Relaxed crystal structures

Pb4Fe3O8Cl (P4/mmm), relaxed in r2SCAN+U:
{"group": "P4/mmm", "cell": {"a": 3.926, "c": 15.362}, "sites": [["Pb", "2g", 0, 0, 0.1155], ["Pb", "2g", 0, 0, 0.3781], ["Fe", "1c", 0.5, 0.5, 0], ["Fe", "2h", 0.5, 0.5, 0.2552], ["O", "2f", 0, 0.5, 0], ["O", "2h", 0.5, 0.5, 0.1339], ["O", "4i", 0, 0.5, 0.2871], ["Cl", "1d", 0.5, 0.5, 0.5]]}

Fe3O4 (I41/amd), relaxed in r2SCAN+U:
{"group": "I4_1/amd", "origin": 2, "cell": {"a": 6.052, "c": 8.362}, "sites": [["Fe", "4a", 0, 0.75, 0.125], ["Fe", "8d", 0, 0, 0.5], ["O", "16h", 0, 0.4757, 0.2575]]}

Pb2Fe3O6Cl (P-1), relaxed in r2SCAN+U:
{"group": "P-1", "cell": {"a": 5.183, "b": 5.178, "c": 8.773, "alpha": 79.47, "beta": 95.28, "gamma": 120.22}, "sites": [["Pb", "2i", 0.6605, 0.8995, 0.3182], ["Fe", "1a", 0, 0, 0], ["Fe", "2i", 0.3293, 0.6594, -0.0005], ["O", "2i", 0.3501, 0.9619, 0.1285], ["O", "2i", -0.0133, 0.2802, 0.122], ["O", "2i", 0.6658, 0.6426, 0.1225], ["Cl", "1g", 0, 0.5, 0.5]]}

Fe2O2Cl (C2/m), relaxed in r2SCAN+U:
{"group": "C2/m", "cell": {"a": 11.639, "b": 3.402, "c": 7.72, "beta": 109.52}, "sites": [["Fe", "4i", 0.3164, 0.5, 0.1659], ["Fe", "4i", 0.3276, 0.5, 0.6575], ["O", "4i", 0.2153, 0, 0.1042], ["O", "4i", 0.2038, 0, 0.6061], ["Cl", "4i", 0.495, 0, 0.2381]]}

Pb2Fe5O9 (Cm), relaxed in r2SCAN+U:
{"group": "Cm", "cell": {"a": 10.363, "b": 5.985, "c": 7.397, "beta": 92.85}, "sites": [["Pb", "2a", 0.699, 0, 0.38], ["Pb", "2a", 0.3402, 0, 0.6261], ["Fe", "2a", 0.5119, 0, 0.013], ["Fe", "4b", 0.2585, 0.2523, 0.0029], ["Fe", "2a", 0.0189, 0, 0.2691], ["Fe", "2a", 1.0009, 0, 0.7541], ["O", "2a", 0.3462, 0, 0.132], ["O", "2a", 0.6692, 0, 0.8677], ["O", "2a", 0.8373, 0, 0.1576], ["O", "4b", 0.1066, 0.2643, 0.1678], ["O", "2a", 0.1802, 0, 0.8297], ["O", "4b", 0.9187, 0.2622, 0.8415], ["O", "2a", 0.9673, 0, 0.5118]]}

Pb4Fe3O8 (Amm2), relaxed in r2SCAN+U:
{"group": "Amm2", "cell": {"a": 5.596, "b": 28.967, "c": 5.62}, "sites": [["Pb", "4d", 0, 0.0616, 0], ["Pb", "4d", 0, 0.1998, 0.0469], ["Pb", "4e", 0.5, 0.0619, 0.494], ["Pb", "4e", 0.5, 0.1998, 0.5427], ["Fe", "2a", 0, 0, 0.5455], ["Fe", "2b", 0.5, 0, 0.0416], ["Fe", "4d", 0, 0.1378, 0.5448], ["Fe", "4e", 0.5, 0.1346, 0.0397], ["O", "4c", 0.2313, 0, 0.8244], ["O", "4c", 0.2637, 0, 0.3276], ["O", "4d", 0, 0.073, 0.5742], ["O", "4e", 0.5, 0.0692, 0.0786], ["O", "8f", 0.2442, 0.1579, 0.3021], ["O", "8f", 0.2436, 0.159, 0.7894]]}

Pb2FeO3Cl (P2/m), relaxed in PBE+U:
{"group": "P2/m", "cell": {"a": 3.918, "b": 3.879, "c": 17.518, "beta": 91.21}, "sites": [["Pb", "2m", 0.368, 0, 0.8629], ["Pb", "2m", 0.4947, 0, 0.3892], ["Fe", "2n", 0.0104, 0.5, 0.7224], ["O", "2m", 0.0181, 0, 0.6941], ["O", "2n", 0.0533, 0.5, 0.8313], ["O", "2n", 0.4864, 0.5, 0.3085], ["Cl", "1a", 0, 0, 0], ["Cl", "1f", 0, 0.5, 0.5]]}
